Relaxed structures from a DFT study of the etch step (*O)Si(CH3)3 + H2O(g) → (*O)Si(CH3)2(OH) + CH4(g) (H2O replacing CH3) on α-cristobalite SiO2(101) with 2.4 OSiMe3 and 2.4 OH per nm²

They can include metastable forms and reference structures, such as a clean host or a free molecule. Learned potentials proposed many of the starting structures, and made any amorphous part.

A slab (C12H50O65Si36), relaxed in r2SCAN+rVV10 with the first 40 atoms held:
163
Lattice="12.8567 0 0 -2.0524 12.6918 0 0 0 27.5" pbc="T T F"
H 7.08 2.814 6
H 3.353 5.987 6
H -0.375 9.16 6
H 8.755 12.333 6
H 1.73 0.184 6.474
H 10.859 3.357 6.474
H 7.132 6.53 6.474
H 3.405 9.703 6.474
O 5.86 1.102 7.332
O 2.133 4.275 7.332
O 11.262 7.448 7.332
O 7.535 10.621 7.332
Si 6.589 2.542 7.355
Si 2.862 5.715 7.355
Si -0.866 8.888 7.355
Si 8.264 12.061 7.355
Si 2.254 0.295 7.843
O 9.267 0.518 7.773
Si 11.383 3.467 7.843
O 5.539 3.691 7.773
Si 7.656 6.64 7.843
O 1.812 6.864 7.773
Si 3.929 9.813 7.843
O 10.941 10.037 7.773
O 0 2.816 7.898
O 9.129 5.989 7.898
O 5.402 9.162 7.898
O 1.675 12.335 7.898
Si 5.232 0.017 8.345
O 2.383 1.84 8.29
Si 1.505 3.19 8.345
O 11.512 5.013 8.29
Si 10.634 6.363 8.345
O 7.785 8.186 8.29
Si 6.907 9.536 8.345
O 4.058 11.358 8.29
O 7.806 2.577 8.414
O 4.078 5.75 8.414
O 0.351 8.923 8.414
O 9.481 12.096 8.414
Si 9.104 1.724 8.833
Si 5.377 4.891 8.848
Si 1.649 8.066 8.839
O 10.411 2.672 8.866
O 6.681 5.845 8.865
O 2.954 9.019 8.866
Si 10.777 11.236 8.851
O -0.772 12.188 8.866
O 5.284 0.642 9.832
O 1.534 3.808 9.845
O 10.693 7.005 9.824
O 6.91 10.125 9.863
O 8.888 1.129 10.31
O 5.183 4.284 10.33
O 1.436 7.464 10.317
O 10.567 10.652 10.342
O 9.535 5.118 11.195
O 2.082 11.452 11.24
Si 4.81 0.229 11.314
O 0.454 1.916 11.28
Si 1.099 3.396 11.346
Si 10.216 6.582 11.305
O 5.803 8.276 11.358
Si 6.475 9.739 11.377
O 11.08 0.583 11.689
O 3.606 6.913 11.735
Si 9.598 1.209 11.753
O 3.703 1.274 11.842
O 7.353 3.746 11.769
Si 5.851 4.341 11.801
Si 2.118 7.52 11.777
O 9.121 7.639 11.835
O -0.137 10.109 11.773
Si -1.641 10.696 11.824
O -0.007 4.421 11.928
O 5.404 10.808 11.959
O 6.061 0.278 12.33
Si 12.546 0.909 12.293
O 9.714 2.729 12.295
O 2.364 3.454 12.348
Si 8.856 4.098 12.254
O 11.47 6.603 12.316
O 2.191 9.045 12.325
Si 1.365 10.427 12.265
O 5.936 5.856 12.352
Si 5.07 7.229 12.362
O 7.745 9.791 12.376
O -1.548 12.211 12.391
O 8.689 0.346 12.756
Si 3.608 2.544 12.841
O 4.957 3.431 12.789
O 1.217 6.638 12.772
O 10.326 9.793 12.819
Si -0.126 5.745 12.855
Si 8.99 8.881 12.866
Si 5.296 12.147 12.854
O 12.478 1.522 13.793
O 8.922 4.705 13.756
O 1.415 11.014 13.789
H 12.144 2.417 13.909
H 8.429 5.509 13.947
O 5.025 7.726 13.882
H 1.085 11.903 13.96
O 3.379 1.983 14.331
O 8.775 8.303 14.343
H 4.409 8.409 14.254
O -0.327 5.341 14.397
O 5.129 11.843 14.437
H 7.647 2.324 14.522
H -0.039 8.419 14.552
H 2.718 9.864 14.772
H 11.113 8.118 14.891
H 6.022 1.854 15.015
H 6.385 9.771 15.015
H 4.137 10.359 14.993
O 3.577 9.572 15.106
H 3.782 4.934 15.217
H 6.663 6.184 15.17
H 9.962 1.044 15.278
C 7.067 1.864 15.325
C -0.739 8.036 15.301
H 7.949 11.98 15.334
H 0.9 3.511 15.476
Si 7.692 0.15 15.698
H 5.194 4.014 15.726
H 2.169 6.749 15.688
C 9.557 0.172 15.796
Si -0.262 6.299 15.769
Si 8.043 8.135 15.823
Si 3.178 2.608 15.864
C 4.14 4.201 15.944
H 8.133 5.632 16.023
C 7.366 6.408 15.978
C 6.693 9.393 15.989
H 0.852 1.851 16.07
H 7.159 2.516 16.199
C 1.36 2.812 16.176
H -0.673 8.697 16.169
C 1.467 6.389 16.445
H 5.808 8.975 16.472
H 10.426 5.434 16.584
H 7.045 10.235 16.585
H 9.897 0.213 16.834
H 1.833 5.437 16.825
H 3.465 0.358 16.855
H 4.081 4.665 16.931
H 6.792 6.345 16.908
C 11.447 5.461 16.97
H 9.744 9.455 17.031
H 4.929 1.322 17.07
C 3.842 1.361 17.073
H 11.771 4.426 17.112
H 3.806 11.925 17.095
H 1.183 3.179 17.191
H 10.088 7.732 17.218
C 9.29 8.469 17.164
C 4.864 12.147 17.241
H 1.488 7.108 17.269
H 5.35 11.226 17.562
H 11.436 5.945 17.949
H 6.995 0.177 18.058
H 3.522 1.615 18.087
H 8.772 8.472 18.128

A slab (C12H50O65Si36), relaxed in r2SCAN+rVV10 with the first 40 atoms held:
163
Lattice="12.8567 0 0 -2.0524 12.6918 0 0 0 27.5" pbc="T T F"
H 7.08 2.814 6
H 3.353 5.987 6
H -0.375 9.16 6
H 8.755 12.333 6
H 1.73 0.184 6.474
H 10.859 3.357 6.474
H 7.132 6.53 6.474
H 3.405 9.703 6.474
O 5.86 1.102 7.332
O 2.133 4.275 7.332
O 11.262 7.448 7.332
O 7.535 10.621 7.332
Si 6.589 2.542 7.355
Si 2.862 5.715 7.355
Si -0.866 8.888 7.355
Si 8.264 12.061 7.355
Si 2.254 0.295 7.843
O 9.267 0.518 7.773
Si 11.383 3.467 7.843
O 5.539 3.691 7.773
Si 7.656 6.64 7.843
O 1.812 6.864 7.773
Si 3.929 9.813 7.843
O 10.941 10.037 7.773
O 0 2.816 7.898
O 9.129 5.989 7.898
O 5.402 9.162 7.898
O 1.675 12.335 7.898
Si 5.232 0.017 8.345
O 2.383 1.84 8.29
Si 1.505 3.19 8.345
O 11.512 5.013 8.29
Si 10.634 6.363 8.345
O 7.785 8.186 8.29
Si 6.907 9.536 8.345
O 4.058 11.358 8.29
O 7.806 2.577 8.414
O 4.078 5.75 8.414
O 0.351 8.923 8.414
O 9.481 12.096 8.414
Si 9.104 1.724 8.833
Si 5.376 4.891 8.847
Si 1.649 8.066 8.839
O 10.411 2.672 8.866
O 6.681 5.845 8.865
O 2.953 9.02 8.866
Si 10.777 11.236 8.851
O -0.773 12.188 8.866
O 5.284 0.643 9.833
O 1.531 3.807 9.846
O 10.689 7.007 9.824
O 6.913 10.128 9.86
O 8.889 1.127 10.311
O 5.18 4.281 10.327
O 1.444 7.462 10.317
O 10.568 10.651 10.342
O 9.556 5.107 11.195
O 2.1 11.44 11.237
Si 4.822 0.22 11.316
O 0.472 1.906 11.287
Si 10.226 6.575 11.307
Si 1.111 3.389 11.35
O 5.826 8.265 11.353
Si 6.487 9.733 11.374
O 11.09 0.583 11.676
O 7.364 3.739 11.741
O 3.624 6.916 11.733
Si 9.606 1.201 11.75
Si 5.861 4.331 11.793
Si 2.133 7.515 11.774
O -0.128 10.11 11.762
Si -1.634 10.689 11.821
O 3.713 1.256 11.858
O 0.004 4.404 11.95
O 9.128 7.62 11.856
O 5.411 10.794 11.961
Si 8.86 4.089 12.245
O 6.078 0.271 12.325
Si 12.553 0.902 12.293
O 9.717 2.719 12.299
O 2.386 3.45 12.34
O 5.948 5.844 12.349
O 11.491 6.599 12.305
O 2.195 9.038 12.327
Si 1.373 10.421 12.26
Si 5.09 7.222 12.358
O 7.762 9.79 12.365
O -1.546 12.201 12.396
O 8.705 0.33 12.756
Si 3.623 2.537 12.844
O 4.978 3.414 12.784
O 1.238 6.624 12.767
O 10.341 9.778 12.815
Si -0.112 5.742 12.858
Si 8.998 8.877 12.87
Si 5.309 12.136 12.853
O 8.905 4.698 13.747
O 12.473 1.513 13.793
O 1.421 11.009 13.784
H 12.133 2.406 13.907
H 8.394 5.492 13.932
O 5.055 7.722 13.878
H 1.073 11.89 13.958
H 4.433 8.402 14.247
O 3.392 1.995 14.34
O -0.318 5.365 14.407
O 8.769 8.325 14.353
O 5.137 11.826 14.433
H -0.003 8.439 14.493
H 7.692 2.304 14.565
H 2.721 9.838 14.76
H 11.152 8.163 14.864
H 6.047 1.854 15.011
H 4.136 10.347 14.979
O 3.584 9.554 15.093
H 6.423 9.822 15.112
H 9.977 0.875 15.242
H 3.819 4.965 15.175
C 7.085 1.844 15.348
H 6.725 6.16 15.269
C -0.694 8.08 15.261
H 0.915 3.562 15.445
H 2.211 6.769 15.633
H 7.912 11.843 15.587
Si 7.67 0.116 15.719
H 5.218 4.029 15.692
Si -0.224 6.349 15.758
C 9.529 0.109 15.877
Si 3.189 2.654 15.86
C 4.168 4.237 15.911
Si 8.079 8.144 15.851
H 8.258 5.639 16.022
C 7.471 6.394 16.035
H 0.861 1.91 16.061
H -0.609 8.762 16.111
C 6.665 9.328 16.052
H 7.163 2.485 16.231
C 1.37 2.872 16.157
C 1.515 6.439 16.408
H 5.761 8.82 16.393
H 10.472 5.514 16.63
H 1.874 5.494 16.81
H 6.924 10.095 16.782
H 9.83 0.312 16.908
H 3.452 0.429 16.914
H 4.12 4.716 16.892
C 11.499 5.549 16.998
H 6.958 6.308 16.998
H 9.735 9.565 17.001
H 3.706 11.973 17.048
C 3.837 1.434 17.104
H 4.924 1.386 17.108
H 1.187 3.253 17.165
H 11.823 4.519 17.168
H 1.556 7.182 17.211
H 10.191 7.868 17.172
C 9.347 8.553 17.151
C 4.775 12.103 17.22
H 5.18 11.13 17.498
H 11.503 6.065 17.961
H 6.947 0.082 18.075
H 3.514 1.722 18.108
H 8.866 8.527 18.133

A slab (C11H46O65Si36), relaxed in r2SCAN+rVV10 with the first 40 atoms held:
158
Lattice="12.8567 0 0 -2.0524 12.6918 0 0 0 27.5" pbc="T T F"
H 7.08 2.814 6
H 3.353 5.987 6
H -0.375 9.16 6
H 8.755 12.333 6
H 1.73 0.184 6.474
H 10.859 3.357 6.474
H 7.132 6.53 6.474
H 3.405 9.703 6.474
O 5.86 1.102 7.332
O 2.133 4.275 7.332
O 11.262 7.448 7.332
O 7.535 10.621 7.332
Si 6.589 2.542 7.355
Si 2.862 5.715 7.355
Si -0.866 8.888 7.355
Si 8.264 12.061 7.355
Si 2.254 0.295 7.843
O 9.267 0.518 7.773
Si 11.383 3.467 7.843
O 5.539 3.691 7.773
Si 7.656 6.64 7.843
O 1.812 6.864 7.773
Si 3.929 9.813 7.843
O 10.941 10.037 7.773
O 0 2.816 7.898
O 9.129 5.989 7.898
O 5.402 9.162 7.898
O 1.675 12.335 7.898
Si 5.232 0.017 8.345
O 2.383 1.84 8.29
Si 1.505 3.19 8.345
O 11.512 5.013 8.29
Si 10.634 6.363 8.345
O 7.785 8.186 8.29
Si 6.907 9.536 8.345
O 4.058 11.358 8.29
O 7.806 2.577 8.414
O 4.078 5.75 8.414
O 0.351 8.923 8.414
O 9.481 12.096 8.414
Si 9.104 1.725 8.834
Si 5.376 4.891 8.85
Si 1.646 8.066 8.842
O 10.411 2.673 8.867
O 6.68 5.846 8.866
O 2.956 9.015 8.865
Si 10.779 11.237 8.851
O -0.773 12.192 8.866
O 5.305 0.632 9.841
O 1.523 3.817 9.843
O 10.7 7 9.823
O 6.921 10.12 9.854
O 8.877 1.145 10.317
O 5.181 4.287 10.334
O 1.409 7.482 10.322
O 10.581 10.658 10.347
Si 4.8 0.251 11.326
O 0.383 1.978 11.293
Si 1.064 3.442 11.346
O 9.477 5.186 11.251
Si 10.196 6.632 11.305
O 2.056 11.487 11.253
O 5.798 8.326 11.444
Si 6.457 9.791 11.364
O 11.04 0.601 11.722
O 3.578 6.916 11.682
Si 9.565 1.247 11.769
O 3.703 1.331 11.81
O 7.324 3.765 11.812
Si 5.824 4.366 11.816
Si 2.103 7.56 11.779
O 9.117 7.739 11.768
O -0.135 10.135 11.822
Si -1.627 10.739 11.829
O -0.023 4.498 11.914
O 5.391 10.896 11.854
Si 12.511 0.944 12.302
O 9.696 2.774 12.296
Si 8.823 4.134 12.294
O 5.906 5.89 12.344
O 11.432 6.661 12.338
O 2.202 9.082 12.312
Si 1.374 10.463 12.311
O 6.014 0.293 12.398
O 2.322 3.48 12.357
Si 5.009 7.246 12.362
O 7.727 9.891 12.365
O -1.55 12.264 12.366
O 8.635 0.419 12.783
Si 3.575 2.575 12.835
O 4.914 3.481 12.814
O 1.192 6.703 12.791
Si 8.975 8.966 12.807
O 10.311 9.867 12.834
Si 5.278 12.161 12.847
Si -0.149 5.808 12.859
O 12.443 1.53 13.813
O 8.877 4.718 13.811
O 1.424 11.075 13.814
H 12.092 2.415 13.944
O 4.71 7.724 13.862
H 1.104 11.973 13.948
H 8.516 5.596 13.964
O 3.336 1.99 14.315
O 8.7 8.343 14.268
O -0.365 5.397 14.4
H 5.291 8.304 14.395
O 5.214 11.672 14.39
H -0.137 8.534 14.634
H 7.606 2.15 14.788
H 11.018 8.148 14.896
H 6.306 10.115 14.931
H 5.925 1.654 14.987
H 6.619 6.264 15.246
H 9.896 0.295 15.321
C -0.845 8.089 15.338
O 6.381 9.226 15.309
H 3.783 4.896 15.368
C 6.911 1.631 15.454
H 0.877 3.571 15.459
Si 7.78 8.409 15.626
H 2.08 6.776 15.729
H 5.168 3.914 15.841
Si -0.347 6.351 15.774
Si 5.443 12.587 15.781
Si 3.107 2.556 15.866
H 0.744 1.904 16.022
C 4.115 4.112 16.054
C 7.211 6.702 16.054
C 1.294 2.838 16.15
H -0.837 8.715 16.234
C 7.263 12.617 16.17
H 8.047 6.035 16.275
H 6.862 2.205 16.383
H 10.333 5.426 16.445
H 7.642 11.63 16.441
C 1.371 6.424 16.484
H 9.295 10.091 16.633
H 3.23 0.258 16.756
H 3.462 11.536 16.823
H 1.724 5.466 16.861
C 11.299 5.55 16.939
H 6.569 6.728 16.937
H 9.511 0.589 17.017
C 3.665 1.221 17.034
C 8.792 9.183 16.969
H 4.747 1.106 17.06
H 4.045 4.514 17.068
C 4.504 11.688 17.107
H 1.124 3.196 17.17
H 11.642 4.558 17.241
H 1.393 7.14 17.31
H 9.567 8.48 17.283
H 4.951 10.703 17.264
H 11.151 6.145 17.844
H 8.184 9.425 17.843
H 3.329 1.45 18.049
H 4.525 12.225 18.058

A slab (C11H46O65Si36), relaxed in r2SCAN+rVV10 with the first 40 atoms held:
158
Lattice="12.8567 0 0 -2.0524 12.6918 0 0 0 27.5" pbc="T T F"
H 7.08 2.814 6
H 3.353 5.987 6
H -0.375 9.16 6
H 8.755 12.333 6
H 1.73 0.184 6.474
H 10.859 3.357 6.474
H 7.132 6.53 6.474
H 3.405 9.703 6.474
O 5.86 1.102 7.332
O 2.133 4.275 7.332
O 11.262 7.448 7.332
O 7.535 10.621 7.332
Si 6.589 2.542 7.355
Si 2.862 5.715 7.355
Si -0.866 8.888 7.355
Si 8.264 12.061 7.355
Si 2.254 0.295 7.843
O 9.267 0.518 7.773
Si 11.383 3.467 7.843
O 5.539 3.691 7.773
Si 7.656 6.64 7.843
O 1.812 6.864 7.773
Si 3.929 9.813 7.843
O 10.941 10.037 7.773
O 0 2.816 7.898
O 9.129 5.989 7.898
O 5.402 9.162 7.898
O 1.675 12.335 7.898
Si 5.232 0.017 8.345
O 2.383 1.84 8.29
Si 1.505 3.19 8.345
O 11.512 5.013 8.29
Si 10.634 6.363 8.345
O 7.785 8.186 8.29
Si 6.907 9.536 8.345
O 4.058 11.358 8.29
O 7.806 2.577 8.414
O 4.078 5.75 8.414
O 0.351 8.923 8.414
O 9.481 12.096 8.414
Si 9.104 1.722 8.837
Si 5.377 4.89 8.845
Si 1.647 8.07 8.835
O 10.41 2.672 8.865
O 6.679 5.847 8.867
O 2.958 9.013 8.866
Si 10.778 11.236 8.853
O -0.773 12.19 8.864
O 5.302 0.626 9.838
O 1.524 3.806 9.85
O 10.657 6.967 9.847
O 6.948 10.164 9.837
O 8.883 1.117 10.309
O 5.185 4.277 10.326
O 1.397 7.497 10.318
O 10.591 10.646 10.344
O 5.851 8.253 11.23
O 2.083 11.426 11.228
Si 4.821 0.196 11.315
O 0.416 1.924 11.273
O 9.562 5.096 11.318
Si 6.492 9.736 11.323
Si 1.089 3.39 11.353
Si 10.224 6.567 11.354
O 3.599 6.95 11.631
O 11.067 0.554 11.7
Si 9.577 1.169 11.762
O 3.716 1.254 11.823
O 7.35 3.761 11.793
Si 5.844 4.323 11.8
Si 2.106 7.548 11.76
O -0.123 10.099 11.813
Si -1.619 10.704 11.828
O 9.141 7.631 11.907
O 5.367 10.751 11.885
O 0.004 4.421 11.968
Si 5.07 7.239 12.211
Si 12.532 0.904 12.292
O 9.684 2.678 12.325
O 2.361 3.418 12.349
Si 8.845 4.066 12.35
O 5.877 5.852 12.345
O 11.509 6.622 12.331
O 7.734 9.785 12.345
Si 1.38 10.439 12.306
O 6.056 0.223 12.355
O 2.211 9.049 12.36
O -1.527 12.226 12.374
O 8.674 0.266 12.739
Si 3.611 2.512 12.831
O 4.95 3.418 12.788
O 1.258 6.63 12.764
O 10.324 9.826 12.822
Si 5.286 12.057 12.841
Si -0.098 5.757 12.879
Si 8.992 8.918 12.878
O 5.023 7.814 13.739
O 12.47 1.512 13.794
O 1.44 11.068 13.799
H 12.07 2.379 13.918
O 8.878 4.6 13.863
H 4.59 8.656 13.913
H 1.125 11.968 13.938
H 8.203 5.22 14.216
O 3.406 1.935 14.316
O -0.268 5.403 14.44
O 8.74 8.482 14.401
O 5.154 11.611 14.382
H 6.325 6.511 14.574
H -0.174 8.552 14.608
H 7.858 2.061 14.758
O 7.183 6.357 14.989
H 6.171 1.646 15.06
H 11.071 8.014 15.069
H 10.031 0.351 15.233
H 2.326 7.023 15.209
H 4.044 4.812 15.268
C -0.748 8.059 15.398
C 7.184 1.57 15.464
H 1.062 3.616 15.496
Si 7.911 7.716 15.593
H 6.164 9.47 15.558
H 7.847 11.364 15.742
Si 5.623 12.483 15.734
H 5.388 3.797 15.78
Si -0.013 6.39 15.771
Si 3.267 2.531 15.865
C 7.474 12.373 15.931
C 4.346 4.047 15.987
H 0.892 1.96 16.071
C 1.806 6.633 16.086
C 1.474 2.877 16.186
H -0.701 8.707 16.278
C 6.648 8.856 16.318
H 7.221 2.141 16.395
H 2.293 5.708 16.39
H 9.716 6.299 16.397
H 3.32 0.261 16.84
C 9.099 7.078 16.844
H 5.878 8.286 16.842
H 1.933 7.356 16.897
H 3.668 11.558 16.924
H 7.778 12.657 16.943
H 4.906 1.028 16.969
C 3.834 1.206 17.036
H 4.301 4.495 16.984
H 11.275 4.862 16.957
H 7.116 9.529 17.04
H 1.331 3.242 17.206
C -0.763 5.523 17.244
H 9.758 7.856 17.229
C 4.717 11.729 17.175
H 5.149 10.772 17.466
H -0.009 4.914 17.745
H 8.56 6.633 17.683
H 11.708 6.238 17.973
H 4.749 12.388 18.046
H 3.608 1.493 18.066

A slab (C11H46O65Si36), relaxed in r2SCAN+rVV10 with the first 40 atoms held:
158
Lattice="12.8567 0 0 -2.0524 12.6918 0 0 0 27.5" pbc="T T F"
H 7.08 2.814 6
H 3.353 5.987 6
H -0.375 9.16 6
H 8.755 12.333 6
H 1.73 0.184 6.474
H 10.859 3.357 6.474
H 7.132 6.53 6.474
H 3.405 9.703 6.474
O 5.86 1.102 7.332
O 2.133 4.275 7.332
O 11.262 7.448 7.332
O 7.535 10.621 7.332
Si 6.589 2.542 7.355
Si 2.862 5.715 7.355
Si -0.866 8.888 7.355
Si 8.264 12.061 7.355
Si 2.254 0.295 7.843
O 9.267 0.518 7.773
Si 11.383 3.467 7.843
O 5.539 3.691 7.773
Si 7.656 6.64 7.843
O 1.812 6.864 7.773
Si 3.929 9.813 7.843
O 10.941 10.037 7.773
O 0 2.816 7.898
O 9.129 5.989 7.898
O 5.402 9.162 7.898
O 1.675 12.335 7.898
Si 5.232 0.017 8.345
O 2.383 1.84 8.29
Si 1.505 3.19 8.345
O 11.512 5.013 8.29
Si 10.634 6.363 8.345
O 7.785 8.186 8.29
Si 6.907 9.536 8.345
O 4.058 11.358 8.29
O 7.806 2.577 8.414
O 4.078 5.75 8.414
O 0.351 8.923 8.414
O 9.481 12.096 8.414
Si 9.103 1.723 8.838
Si 1.645 8.07 8.836
O 10.411 2.67 8.866
Si 5.377 4.893 8.854
O 6.683 5.844 8.865
O 2.958 9.012 8.868
Si 10.778 11.235 8.854
O -0.773 12.189 8.865
O 5.287 0.621 9.841
O 10.703 6.988 9.828
O 6.952 10.144 9.845
O 1.522 3.798 9.851
O 8.864 1.139 10.316
O 1.383 7.502 10.32
O 10.58 10.643 10.344
O 5.181 4.337 10.359
O 9.529 5.104 11.221
O 5.791 8.259 11.236
Si 4.789 0.219 11.321
O 0.394 1.926 11.289
Si 1.061 3.396 11.35
Si 10.201 6.574 11.3
Si 6.454 9.735 11.325
O 2.025 11.456 11.251
O 11.026 0.588 11.718
O 3.547 6.94 11.684
Si 9.534 1.194 11.781
O 3.705 1.306 11.812
O 7.311 3.828 11.848
Si 2.058 7.553 11.778
O 9.093 7.643 11.776
Si -1.665 10.694 11.842
O 5.35 10.792 11.839
O -0.033 4.446 11.916
Si 5.803 4.391 11.854
O -0.163 10.098 11.852
Si 12.497 0.911 12.306
O 9.628 2.71 12.346
Si 8.835 4.116 12.306
O 11.434 6.617 12.338
Si 5.01 7.286 12.263
Si 1.341 10.455 12.328
O 6.018 0.235 12.364
O 2.316 3.443 12.365
O 5.837 5.912 12.438
O 2.179 9.062 12.369
O 7.675 9.752 12.38
O -1.589 12.216 12.391
O 8.628 0.298 12.756
Si 3.573 2.544 12.845
O 4.899 3.471 12.821
O 1.18 6.659 12.779
Si 8.947 8.862 12.832
O 10.265 9.797 12.814
Si 5.252 12.065 12.84
Si -0.159 5.755 12.863
O 4.87 8.016 13.726
O 12.442 1.515 13.809
O 8.95 4.743 13.797
H 4.174 8.686 13.758
O 1.415 11.071 13.825
H 12.049 2.382 13.947
H 8.626 5.637 13.949
H 1.138 11.982 13.97
O 3.341 1.938 14.315
O 8.728 8.202 14.282
O -0.354 5.345 14.404
O 5.11 11.572 14.357
H -0.072 8.463 14.608
H 7.676 1.992 14.905
H 11.082 8.117 14.92
H 5.969 8.96 14.98
H 5.993 1.511 15.111
H 9.921 0.117 15.2
H 6.647 6.127 15.221
C -0.771 8.042 15.337
H 0.92 3.491 15.495
H 3.867 4.759 15.495
C 6.987 1.45 15.56
O 6.638 9.213 15.632
H 2.139 6.675 15.664
Si 7.909 8.194 15.723
Si -0.294 6.299 15.778
Si 5.502 12.372 15.774
Si 3.128 2.426 15.895
H 5.226 3.728 15.942
C 7.312 6.461 16.023
H 0.749 1.828 16.053
H 8.11 5.725 16.132
C 7.339 12.389 16.059
C 1.322 2.748 16.185
C 4.177 3.944 16.155
H -0.728 8.68 16.224
H 7.718 11.385 16.242
C 1.445 6.344 16.441
H 6.963 1.983 16.514
H 10.375 5.477 16.557
H 3.147 0.09 16.693
H 1.79 5.382 16.813
H 9.498 9.761 16.767
H 9.627 0.32 16.927
H 6.725 6.446 16.946
H 3.55 11.335 16.888
H 4.725 0.836 16.956
C 3.652 1.015 16.985
C 11.383 5.509 16.977
C 9.021 8.823 17.059
C 4.607 11.469 17.129
H 1.159 3.106 17.205
H 4.108 4.31 17.182
H 11.683 4.479 17.185
H 1.507 7.064 17.261
H 9.81 8.104 17.285
H 5.056 10.482 17.254
H 11.343 6.046 17.927
H 3.376 1.22 18.023
H 8.452 9.001 17.973
H 4.672 11.999 18.082

A slab (C11H46O65Si36), relaxed in r2SCAN+rVV10 with the first 40 atoms held:
158
Lattice="12.8567 0 0 -2.0524 12.6918 0 0 0 27.5" pbc="T T F"
H 7.08 2.814 6
H 3.353 5.987 6
H -0.375 9.16 6
H 8.755 12.333 6
H 1.73 0.184 6.474
H 10.859 3.357 6.474
H 7.132 6.53 6.474
H 3.405 9.703 6.474
O 5.86 1.102 7.332
O 2.133 4.275 7.332
O 11.262 7.448 7.332
O 7.535 10.621 7.332
Si 6.589 2.542 7.355
Si 2.862 5.715 7.355
Si -0.866 8.888 7.355
Si 8.264 12.061 7.355
Si 2.254 0.294 7.843
O 9.266 0.518 7.774
Si 11.383 3.467 7.843
O 5.539 3.691 7.774
Si 7.656 6.64 7.843
O 1.812 6.864 7.774
Si 3.929 9.813 7.843
O 10.942 10.037 7.774
O 0 2.816 7.898
O 9.129 5.989 7.898
O 5.402 9.162 7.898
O 1.675 12.335 7.898
Si 5.232 0.017 8.345
O 2.383 1.84 8.29
Si 1.505 3.19 8.345
O 11.512 5.013 8.29
Si 10.634 6.363 8.345
O 7.785 8.186 8.29
Si 6.907 9.536 8.345
O 4.058 11.358 8.29
O 7.806 2.577 8.414
O 4.078 5.75 8.414
O 0.351 8.923 8.414
O 9.48 12.096 8.414
Si 9.103 1.724 8.835
Si 5.375 4.891 8.85
Si 1.647 8.066 8.844
O 10.411 2.672 8.867
O 6.68 5.846 8.866
O 2.955 9.015 8.865
Si 10.779 11.237 8.851
O -0.774 12.192 8.865
O 5.303 0.636 9.84
O 1.526 3.82 9.84
O 10.694 6.999 9.824
O 6.919 10.123 9.852
O 8.879 1.143 10.319
O 5.179 4.286 10.333
O 1.418 7.48 10.324
O 10.583 10.657 10.347
Si 4.819 0.248 11.33
O 0.411 1.972 11.295
Si 1.082 3.44 11.346
O 9.505 5.178 11.268
Si 10.213 6.629 11.315
O 2.091 11.477 11.259
Si 6.477 9.789 11.367
O 5.833 8.318 11.456
O 11.06 0.602 11.695
O 3.601 6.922 11.671
Si 9.582 1.239 11.764
O 3.716 1.314 11.831
O 7.338 3.762 11.785
Si 5.836 4.357 11.81
Si 2.121 7.555 11.778
O 9.132 7.728 11.793
O -0.116 10.14 11.796
Si -1.611 10.735 11.822
O -0.007 4.488 11.923
O 5.404 10.883 11.87
Si 12.526 0.939 12.294
O 9.709 2.764 12.297
O 2.35 3.482 12.345
Si 8.831 4.122 12.293
O 5.919 5.879 12.348
O 11.466 6.667 12.327
O 2.213 9.075 12.317
O 7.76 9.903 12.347
Si 1.389 10.457 12.307
O 6.048 0.301 12.385
Si 5.029 7.24 12.364
O -1.537 12.259 12.365
O 8.669 0.4 12.785
Si 3.591 2.571 12.841
O 4.939 3.465 12.811
O 1.222 6.686 12.792
Si 8.995 8.971 12.812
O 10.341 9.856 12.832
Si 5.299 12.158 12.85
Si -0.127 5.805 12.86
O 12.441 1.52 13.806
O 8.857 4.69 13.816
O 1.42 11.069 13.811
H 12.081 2.403 13.935
O 4.726 7.709 13.865
H 1.06 11.952 13.944
H 8.375 5.504 13.994
O 3.339 2.006 14.325
O 8.705 8.382 14.282
O -0.354 5.398 14.399
H 5.294 8.304 14.395
O 5.218 11.68 14.394
H -0.151 8.526 14.67
H 7.566 2.143 14.764
H 11 8.139 14.91
H 6.287 10.134 14.943
H 5.882 1.66 14.979
H 3.751 4.929 15.345
H 6.613 6.3 15.285
O 6.374 9.241 15.31
H 9.857 0.325 15.413
C 6.871 1.637 15.44
H 0.851 3.566 15.446
C -0.868 8.073 15.361
Si 7.783 8.445 15.637
H 5.142 3.961 15.829
Si -0.374 6.332 15.786
H 2.046 6.801 15.816
Si 5.395 12.596 15.791
Si 3.097 2.587 15.868
H 0.747 1.896 16.008
C 4.088 4.155 16.04
C 1.278 2.84 16.14
C 7.237 6.733 16.073
C 7.201 12.635 16.239
H 8.088 6.071 16.254
H -0.868 8.691 16.264
H 6.832 2.226 16.361
H 10.303 5.365 16.377
C 1.325 6.407 16.538
H 7.577 11.648 16.512
H 9.279 10.151 16.627
H 3.239 0.304 16.794
H 3.382 11.539 16.755
H 1.686 5.441 16.887
C 11.25 5.5 16.905
H 4.015 4.569 17.049
H 6.631 6.743 16.982
C 8.784 9.242 16.974
H 9.417 0.599 17.099
H 4.746 1.171 17.097
C 3.663 1.276 17.06
C 4.414 11.685 17.078
H 1.094 3.193 17.159
H 11.602 4.509 17.2
H 4.854 10.697 17.233
H 9.566 8.55 17.296
H 1.314 7.09 17.392
H 11.063 6.075 17.815
H 8.174 9.489 17.845
H 4.402 12.206 18.038
H 3.316 1.517 18.068
